Relaxed structures from a DFT study of gaseous NbCl5; name: niobium pentachloride

They can include metastable forms and fragments. An ion may have rearranged or come apart. Learned potentials proposed many of the starting structures.

The cation of NbCl5 (5 Cl and 1 Nb atoms, charge +1, doublet), relaxed in ωB97X-D3(BJ):
6
pbc="F F F"
Nb -0.037 -0.103 -0.205
Cl -1.608 -1.601 0.021
Cl -0.773 1.466 1.476
Cl 1.623 -1.223 -1.144
Cl -0.586 1.265 -1.832
Cl 1.381 0.196 1.684

The anion of NbCl5 (5 Cl and 1 Nb atoms, charge -1, doublet), relaxed in ωB97X-D3(BJ):
6
pbc="F F F"
Nb 0.004 0.027 -0.025
Cl -1.425 -1.774 0.292
Cl -1.445 1.409 1.297
Cl 1.446 -1.358 -1.35
Cl -0.234 1.479 -1.807
Cl 1.655 0.217 1.593
